Relaxed point defects in Tl2Si2O7 (C2/m)

Each is one defect in a periodic cell, named by the atoms that it adds and removes. Nearby atoms may have rearranged, and its site needn't be the most stable one. Unless it was free, the lattice is the bulk crystal's, which may come from another functional.

Si in place of one O atom (O41Si13Tl12, charge +4), loosely relaxed in r2SCAN:
66
Lattice="2.1153 0 -9.241 1.0577 -8.8351 -4.6205 -10.3561 -4.4175 -0.0017" pbc="T T T"
Si 2.164 -8.853 -13.135
O -5.656 -11.877 -13.021
O -2.347 -10.218 -12.901
O 0.559 -8.847 -12.514
Si -2.677 -8.863 -12.051
O -4.13 -8.904 -11.369
Si -5.755 -8.915 -11.172
Si 0.129 -8.856 -10.885
O -1.535 -8.815 -10.839
O 1.538 -4.584 -10.484
O -6.141 -7.552 -10.364
O -2.696 -5.87 -10.365
O -6.161 -10.245 -10.329
O 0.56 -7.485 -10.165
Tl -4.691 -6.288 -9.409
Tl -4.803 -11.512 -9.261
Tl -8.077 -7.263 -9.266
Tl -1.45 -1.885 -9.273
Tl -8.208 -10.662 -9.22
Tl -1.373 -6.942 -8.995
O -6.6 -5.858 -8.277
O 0.024 -3.063 -8.261
O -6.824 -11.876 -8.145
O -3.416 -10.169 -8.123
O -3.336 -7.46 -8.123
O -7.733 -8.873 -7.932
O 0.085 -5.807 -7.94
O -0.879 -8.855 -7.78
O -4.618 -4.33 -7.786
Si -6.362 -4.401 -7.579
O -2.027 -4.369 -7.25
Si -0.377 -4.353 -7.325
Si -3.695 -8.809 -7.246
O -8.743 -13.218 -6.994
O -5.271 -8.73 -6.887
Si -6.86 -8.75 -6.576
Si -3.496 -4.328 -6.564
Si 0.103 -8.837 -6.528
O -6.603 -4.359 -5.989
O -2.83 -8.834 -5.839
O -7.314 -7.42 -5.756
O 0.285 -4.279 -5.844
O -7.229 -10.089 -5.729
O -3.824 -5.675 -5.717
O -3.758 -2.99 -5.671
O -0.565 -1.419 -5.57
O -0.156 -7.704 -5.285
Tl -5.815 -11.454 -4.89
Tl -5.951 -6.125 -4.752
Tl -9.194 -10.392 -4.677
Tl -2.567 -6.968 -4.582
Tl 1.022 -2.632 -4.597
Tl -2.478 -1.914 -4.311
O -4.553 -7.519 -3.695
O -7.949 -5.773 -3.612
O -1.022 -5.807 -3.61
O -5.395 -4.477 -3.385
O -8.662 -8.819 -3.338
O -0.95 -3.046 -3.307
Si -1.356 -4.505 -2.66
Si -8.215 -4.433 -2.736
O -2.962 -4.478 -2.419
Si -4.529 -4.517 -2.016
O -7.371 -4.483 -1.353
O -4.871 -3.169 -1.145
O -1.182 -1.167 -0.684

Si in place of one O atom (O41Si13Tl12, charge -2), loosely relaxed in r2SCAN:
66
Lattice="2.1153 0 -9.241 1.0577 -8.8351 -4.6205 -10.3561 -4.4175 -0.0017" pbc="T T T"
O -5.922 -11.66 -12.801
O -2.446 -10.204 -12.809
O 0.35 -8.959 -12.468
Si -2.72 -8.871 -11.872
O -4.308 -8.785 -11.567
O -7.686 -12.988 -11.184
Si -5.903 -8.804 -11.228
Si 1.048 -8.809 -11.01
O -6.318 -7.365 -10.594
O 1.552 -4.537 -10.556
O -1.878 -8.868 -10.508
O 0.599 -7.448 -10.257
O -6.219 -10.014 -10.223
O -2.8 -5.8 -10.138
Tl -4.694 -11.664 -9.536
Tl 2.108 -2.745 -9.476
Tl -8.171 -10.633 -9.27
Tl -1.394 -7.062 -9.198
Tl -1.305 -1.814 -9.198
Tl -5.036 -6.356 -8.955
O -8.01 -5.133 -8.929
O 0.192 -5.807 -8.171
O 0.191 -3.034 -8.246
O -6.875 -11.893 -8.148
O -3.461 -10.281 -8.067
O -7.715 -8.765 -8.002
O -3.272 -7.588 -8.012
O -0.764 -8.708 -7.896
Si -7.575 -4.254 -7.685
O -1.817 -4.386 -7.477
Si -0.186 -4.406 -7.463
O -4.354 -4.234 -7.371
Si -3.745 -8.917 -7.239
O -5.33 -8.792 -6.855
Si -5.696 -4.948 -6.698
Si -6.935 -8.784 -6.59
Si 0.062 -8.92 -6.499
Si -2.995 -4.258 -6.396
O 0.354 -4.348 -5.949
O -7.297 -10.165 -5.793
O -2.967 -8.942 -5.798
O -7.364 -7.494 -5.718
O -3.142 -2.84 -5.716
O -0.297 -7.607 -5.609
O -0.264 -1.307 -5.51
O -3.143 -5.498 -5.412
Tl 0.993 -6.067 -4.802
Tl -5.85 -11.443 -4.75
Tl -5.724 -6.196 -4.564
Tl -2.337 -7.251 -4.534
Tl -9.268 -7.073 -4.538
Tl -2.36 -1.635 -4.26
O -7.834 -5.725 -3.568
O -1.028 -3.243 -3.579
O -4.411 -7.542 -3.501
O -0.975 -5.917 -3.49
O -8.801 -8.872 -3.408
O -5.421 -4.482 -3.14
Si -1.396 -4.555 -2.702
Si -8.214 -4.411 -2.67
O 0.541 -0.126 -2.379
O -2.961 -4.565 -2.252
Si -4.537 -4.51 -1.821
O -1.565 -1.524 -1.374
O -7.485 -4.345 -1.21
O -4.803 -3.148 -0.935

Si in place of one O atom (O41Si13Tl12, charge +3, atomic moments summing to 0.8 μB), loosely relaxed in r2SCAN:
66
Lattice="2.1153 0 -9.241 1.0577 -8.8351 -4.6205 -10.3561 -4.4175 -0.0017" pbc="T T T"
O -5.788 -11.84 -12.826
O -2.401 -10.253 -12.772
O 1.122 -8.88 -12.537
Si -2.688 -8.875 -11.918
O -4.251 -8.812 -11.48
Si -5.883 -8.754 -11.256
Si 1.575 -8.822 -11
O -1.729 -8.839 -10.604
O -6.292 -7.325 -10.565
O 1.378 -4.262 -10.562
O -2.831 -5.81 -10.379
O -6.272 -9.987 -10.29
O 1.037 -7.503 -10.245
Tl -4.513 -11.208 -9.553
Tl -1.371 -7.062 -9.322
Tl -4.819 -6.337 -9.341
Tl 2.081 -5.973 -9.318
Tl 1.964 -2.58 -9.3
Tl -1.404 -1.775 -9.271
O -0.059 -5.73 -8.34
O -6.949 -12.105 -8.184
O -3.308 -10.065 -8.191
O -6.905 -5.829 -8.213
O -0.101 -3.034 -8.182
O -3.476 -7.392 -8.091
O -7.787 -8.771 -8.028
O -0.846 -8.725 -7.972
Si -6.696 -4.423 -7.455
O -2.2 -4.449 -7.457
Si -0.547 -4.441 -7.464
Si -3.758 -8.8 -7.272
O -4.977 -4.472 -7.297
O -5.355 -8.865 -6.915
Si -6.964 -8.919 -6.643
Si -0.157 -8.81 -6.518
Si -3.481 -4.435 -6.464
O -7.923 -4.412 -6.154
O 0.166 -4.509 -6.012
O -7.365 -10.337 -5.919
O -2.963 -8.818 -5.841
O -7.327 -7.676 -5.666
O -0.459 -7.439 -5.701
O -3.534 -3.022 -5.679
O -3.469 -5.764 -5.549
O 0.007 -1.269 -5.54
Tl -5.524 -6.464 -5.024
Tl -5.886 -11.402 -4.74
Tl 0.955 -6.18 -4.706
Tl 1.034 -2.874 -4.728
Tl -2.231 -1.642 -4.601
Si -7.055 -4.413 -4.425
Tl -2.253 -7.237 -4.337
O -4.347 -7.592 -3.566
O -7.982 -5.608 -3.602
O -1.044 -3.086 -3.637
O -1.016 -5.748 -3.456
O -8.747 -8.896 -3.447
O -5.675 -4.452 -3.318
Si -1.513 -4.364 -2.739
Si -8.447 -4.465 -2.454
O -3.137 -4.397 -2.518
O 0.394 -0.047 -2.068
Si -4.678 -4.437 -2.002
O -1.591 -1.384 -1.173
O -7.517 -4.464 -1.133
O -4.982 -3.097 -1.102

Si in place of one O atom (O41Si13Tl12, charge -1, atomic moments summing to 0.8 μB), loosely relaxed in r2SCAN:
66
Lattice="2.1153 0 -9.241 1.0577 -8.8351 -4.6205 -10.3561 -4.4175 -0.0017" pbc="T T T"
O -5.881 -11.709 -12.786
O -2.432 -10.206 -12.784
O 0.37 -8.943 -12.472
Si -2.701 -8.853 -11.875
O -4.268 -8.801 -11.458
O -7.649 -13.05 -11.192
Si -5.873 -8.86 -11.222
Si 1.081 -8.826 -11.02
O 1.588 -4.515 -10.572
O -1.811 -8.844 -10.532
O -6.296 -7.467 -10.487
O -6.234 -10.145 -10.308
O 0.644 -7.468 -10.244
O -2.815 -5.817 -10.224
Tl 2.055 -2.749 -9.431
Tl -4.709 -11.518 -9.303
Tl -8.211 -10.635 -9.253
Tl -1.37 -7.067 -9.222
Tl -4.883 -6.375 -9.209
Tl -1.323 -1.78 -9.219
O -8.024 -5.129 -8.994
O 0.068 -5.729 -8.214
O 0.157 -2.995 -8.21
O -6.897 -11.917 -8.141
O -3.397 -10.221 -8
O -7.715 -8.823 -8.027
O -3.272 -7.531 -8.038
O -0.771 -8.695 -7.881
Si -7.546 -4.314 -7.704
Si -0.255 -4.356 -7.422
O -4.434 -4.237 -7.32
O -1.875 -4.213 -7.323
Si -3.736 -8.845 -7.218
Si -5.66 -5.327 -7.014
O -5.335 -8.756 -6.912
Si -6.933 -8.793 -6.61
Si 0.06 -8.927 -6.484
Si -3.115 -4.213 -6.308
O 0.401 -4.374 -5.953
O -7.262 -10.149 -5.759
O -2.992 -8.862 -5.77
O -7.373 -7.458 -5.812
O -0.281 -7.597 -5.61
O -3.424 -2.839 -5.55
O -0.262 -1.327 -5.527
O -3.186 -5.479 -5.349
Tl 1.011 -6.086 -4.77
Tl -5.867 -11.456 -4.689
Tl -9.237 -7.083 -4.574
Tl -5.702 -6.138 -4.647
Tl -2.326 -7.222 -4.497
Tl -2.314 -1.617 -4.296
O -1.016 -3.244 -3.616
O -4.451 -7.523 -3.518
O -0.953 -5.906 -3.474
O -7.796 -5.77 -3.536
O -8.73 -8.863 -3.418
O -5.392 -4.431 -3.194
Si -1.38 -4.534 -2.707
Si -8.225 -4.447 -2.673
O 0.534 -0.179 -2.395
O -2.947 -4.55 -2.242
Si -4.524 -4.48 -1.845
O -1.6 -1.531 -1.382
O -7.47 -4.373 -1.22
O -4.82 -3.161 -0.918

Tl in place of one O atom (O41Si12Tl13, charge +1), loosely relaxed in r2SCAN:
66
Lattice="2.1153 0 -9.241 1.0577 -8.8351 -4.6205 -10.3561 -4.4175 -0.0017" pbc="T T T"
O -5.894 -11.921 -13.035
O -2.321 -10.29 -12.809
O 0.212 -8.919 -12.568
Si -2.667 -8.941 -11.931
O -4.256 -8.966 -11.612
Si -5.827 -8.903 -11.187
Si 0.996 -8.86 -11.161
O -1.83 -8.901 -10.553
O 1.629 -4.47 -10.626
O -6.201 -10.262 -10.358
O 0.679 -7.442 -10.434
O -2.709 -5.857 -10.397
O -6.098 -7.585 -10.249
Tl -4.732 -6.16 -9.354
Tl -1.273 -7.114 -9.283
Tl 2.107 -6.166 -9.301
Tl 2.086 -2.759 -9.347
Tl -1.371 -1.773 -9.28
O -7.374 -12.392 -8.505
O -6.904 -5.788 -8.315
O 0.032 -3.119 -8.272
O -3.354 -9.868 -8.234
O 0.135 -5.819 -8.185
O -3.244 -7.199 -8.12
O -7.63 -8.804 -7.945
O -0.707 -8.818 -7.935
O -4.381 -4.451 -7.891
Tl -5.339 -11.011 -7.692
Si -7.414 -4.434 -7.68
Si -0.272 -4.443 -7.399
Si -3.617 -8.562 -7.317
O -1.854 -4.553 -7.065
O -5.214 -8.41 -6.899
O 1.545 -0.022 -6.947
Si -6.811 -8.613 -6.557
Si -3.385 -4.499 -6.576
Si -0.007 -8.941 -6.487
O 0.552 -4.336 -6.004
O -2.817 -8.741 -5.922
O -7.258 -7.246 -5.764
Tl -6.054 -3.416 -5.704
O -3.718 -3.123 -5.743
O -7.054 -9.943 -5.618
O -0.212 -7.6 -5.587
O -3.792 -5.777 -5.646
O -0.331 -1.343 -5.639
Tl 1.061 -6.03 -4.783
Tl -5.838 -11.531 -4.618
Tl -2.359 -7.109 -4.568
Tl 1.011 -2.642 -4.597
Tl -5.825 -6.3 -4.473
Tl -2.501 -1.736 -4.527
O -0.976 -5.743 -3.683
O -4.425 -7.615 -3.567
O -1.053 -3.064 -3.584
O -7.856 -6.029 -3.377
O -5.314 -4.493 -3.397
O -8.793 -8.824 -3.337
Si -1.341 -4.443 -2.767
Si -8.388 -4.641 -2.689
O -2.9 -4.519 -2.363
O -9.842 -4.857 -2.041
Si -4.468 -4.516 -2.006
O -7.397 -4.354 -1.411
O -4.805 -3.162 -1.134
O -1.522 -1.468 -1.071

Tl in place of one O atom (O41Si12Tl13, charge +3), loosely relaxed in r2SCAN:
66
Lattice="2.1153 0 -9.241 1.0577 -8.8351 -4.6205 -10.3561 -4.4175 -0.0017" pbc="T T T"
O -5.503 -11.911 -12.949
O -2.379 -10.227 -12.875
O 0.241 -8.86 -12.458
Si -2.743 -8.897 -12.005
Tl 2.633 -8.095 -11.56
O -4.219 -8.92 -11.366
Si -5.843 -8.985 -11.213
Si -0.073 -8.879 -10.858
O -1.73 -8.895 -10.684
O 1.561 -4.551 -10.462
O -6.226 -10.322 -10.356
O -6.247 -7.603 -10.427
O -2.697 -5.819 -10.345
O 0.395 -7.479 -10.159
Tl -4.725 -6.348 -9.62
Tl -4.796 -11.512 -9.273
Tl -8.193 -7.076 -9.306
Tl -1.307 -1.734 -9.248
Tl 2.039 -6.116 -9.058
Tl -1.426 -6.939 -8.921
O -6.914 -11.936 -8.285
O -6.558 -5.825 -8.331
O -3.467 -10.149 -8.154
O -3.444 -7.438 -8.168
O 0.077 -2.992 -8.203
O -7.691 -8.688 -7.969
O 0.092 -5.716 -8.001
O -0.877 -8.831 -7.851
O -4.41 -4.437 -7.792
Si -6.067 -4.458 -7.62
Si -3.739 -8.79 -7.273
Si -0.313 -4.281 -7.304
O -1.931 -4.359 -7.148
O 1.586 -8.809 -6.939
O -5.291 -8.761 -6.835
Si -6.885 -8.705 -6.571
Si 0.036 -8.835 -6.503
Si -3.392 -4.386 -6.476
O -6.376 -4.444 -6.021
O -7.264 -10.141 -5.865
O -2.841 -8.812 -5.916
O 0.411 -4.265 -5.864
O -7.273 -7.419 -5.666
O -0.264 -7.53 -5.564
O -3.683 -5.72 -5.599
O -3.737 -3.041 -5.621
O -0.608 -1.396 -5.527
Tl -5.737 -11.392 -4.948
Tl -9.213 -10.525 -4.825
Tl -5.851 -6.157 -4.654
Tl -2.396 -7.1 -4.55
Tl 1.012 -2.655 -4.546
Tl -2.481 -1.916 -4.237
O -4.549 -7.55 -3.618
O -7.949 -5.783 -3.58
O -0.923 -5.898 -3.499
O -8.685 -8.968 -3.411
O -0.937 -3.168 -3.417
O -5.387 -4.418 -3.335
Si -8.275 -4.42 -2.744
Si -1.317 -4.563 -2.645
O -2.928 -4.52 -2.424
Si -4.479 -4.462 -1.983
O -7.368 -4.41 -1.391
O -4.748 -3.116 -1.09
O -1.335 -1.37 -1.045

Tl in place of one O atom (O41Si12Tl13, charge +2, atomic moments summing to 0.9 μB), loosely relaxed in r2SCAN:
66
Lattice="2.1153 0 -9.241 1.0577 -8.8351 -4.6205 -10.3561 -4.4175 -0.0017" pbc="T T T"
O -5.92 -11.92 -13.024
O -2.305 -10.27 -12.809
O 0.216 -8.922 -12.555
Si -2.667 -8.928 -11.927
O -4.253 -8.988 -11.611
Si -5.82 -8.91 -11.179
Si 0.998 -8.882 -11.149
O 1.631 -4.467 -10.651
O -1.839 -8.891 -10.541
O 0.702 -7.475 -10.388
O -2.709 -5.822 -10.373
O -6.163 -10.237 -10.28
O -6.104 -7.549 -10.308
Tl 2.087 -2.763 -9.364
Tl -1.278 -7.106 -9.283
Tl -4.734 -6.171 -9.346
Tl 2.09 -6.142 -9.325
Tl -1.356 -1.776 -9.279
O -7.158 -12.169 -8.332
O -6.907 -5.795 -8.319
O 0.022 -3.136 -8.288
O -3.439 -9.911 -8.229
O 0.133 -5.835 -8.182
O -3.256 -7.235 -8.135
O -7.633 -8.798 -7.971
O -0.809 -8.845 -7.934
O -4.371 -4.465 -7.876
Si -7.439 -4.447 -7.696
Tl -5.254 -11.038 -7.649
Si -0.269 -4.454 -7.398
Si -3.646 -8.571 -7.305
O -1.842 -4.569 -7.028
O -5.236 -8.434 -6.911
O 1.552 -0.044 -6.911
Si -6.828 -8.644 -6.572
Si -3.376 -4.512 -6.56
Si -0.028 -8.937 -6.52
O 0.587 -4.343 -6.021
O -2.845 -8.761 -5.917
O -7.019 -10.066 -5.757
Tl -6.039 -3.401 -5.754
O -7.262 -7.325 -5.709
O -3.713 -3.128 -5.738
O -0.24 -7.61 -5.602
O -3.806 -5.788 -5.635
O -0.329 -1.363 -5.626
Tl 1.034 -6.049 -4.807
Tl -2.371 -7.127 -4.561
Tl 1.015 -2.671 -4.575
Tl -2.471 -1.752 -4.574
Tl -5.848 -11.53 -4.542
Tl -5.821 -6.278 -4.489
O -0.995 -5.752 -3.689
O -1.047 -3.072 -3.596
O -4.435 -7.584 -3.542
O -7.86 -5.932 -3.454
O -5.348 -4.443 -3.384
O -8.773 -8.87 -3.341
Si -1.355 -4.448 -2.78
Si -8.35 -4.591 -2.665
O -2.913 -4.495 -2.365
O 0.493 -0.348 -2.178
Si -4.477 -4.494 -2.002
O -7.403 -4.357 -1.358
O -4.842 -3.111 -1.172
O -1.491 -1.467 -1.085

Tl in place of one O atom (O41Si12Tl13, charge +4, atomic moments summing to 0.9 μB), loosely relaxed in r2SCAN:
66
Lattice="2.1153 0 -9.241 1.0577 -8.8351 -4.6205 -10.3561 -4.4175 -0.0017" pbc="T T T"
O -5.749 -12.014 -12.972
O -2.336 -10.228 -12.878
O 0.436 -8.855 -12.454
Si -2.701 -8.888 -12.012
Tl 2.618 -7.612 -11.581
O -4.185 -8.944 -11.384
Si -5.819 -9.001 -11.26
Si 0.035 -8.933 -10.873
O -1.631 -8.855 -10.731
O -6.227 -10.35 -10.404
O -6.235 -7.64 -10.45
O -2.706 -5.844 -10.351
O 1.57 -4.605 -10.419
O 0.587 -7.571 -10.135
Tl -4.733 -6.381 -9.601
Tl -4.792 -11.521 -9.265
Tl -8.196 -7.096 -9.33
Tl -1.273 -1.714 -9.28
Tl -1.416 -6.969 -8.982
Tl 2.032 -6.094 -8.891
O -6.564 -5.915 -8.313
O 0.059 -3.018 -8.257
O -6.868 -11.918 -8.248
O -3.457 -10.147 -8.154
O -3.423 -7.431 -8.168
O 0.036 -5.726 -7.983
O -0.857 -8.823 -7.891
O -7.697 -8.662 -7.912
O -4.542 -4.362 -7.752
Si -6.203 -4.507 -7.606
Si -3.72 -8.782 -7.28
Si -0.384 -4.263 -7.327
O -2.006 -4.332 -7.202
O -8.765 -13.133 -6.935
O -5.265 -8.726 -6.827
Si 0.035 -8.813 -6.521
Si -6.845 -8.689 -6.539
Si -3.449 -4.363 -6.489
O -6.58 -4.447 -6.021
O -7.195 -10.156 -5.858
O -2.815 -8.806 -5.921
O 0.332 -4.234 -5.879
O -0.303 -7.512 -5.581
O -7.266 -7.448 -5.593
O -3.727 -5.707 -5.62
O -3.767 -3.025 -5.611
O -0.618 -1.484 -5.534
Tl -9.2 -10.488 -5.012
Tl -5.697 -11.432 -4.906
Tl -2.416 -7.089 -4.563
Tl -5.872 -6.139 -4.636
Tl 1.013 -2.665 -4.516
Tl -2.472 -1.939 -4.225
O -4.517 -7.548 -3.638
O -8.676 -9.014 -3.451
O -0.899 -5.924 -3.468
O -7.959 -5.784 -3.522
O -0.933 -3.191 -3.375
O -5.386 -4.431 -3.329
Si -8.265 -4.404 -2.713
Si -1.309 -4.58 -2.6
O -2.921 -4.58 -2.42
Si -4.471 -4.48 -1.978
O -7.377 -4.41 -1.337
O -4.725 -3.131 -1.093
O -1.312 -1.37 -1.093
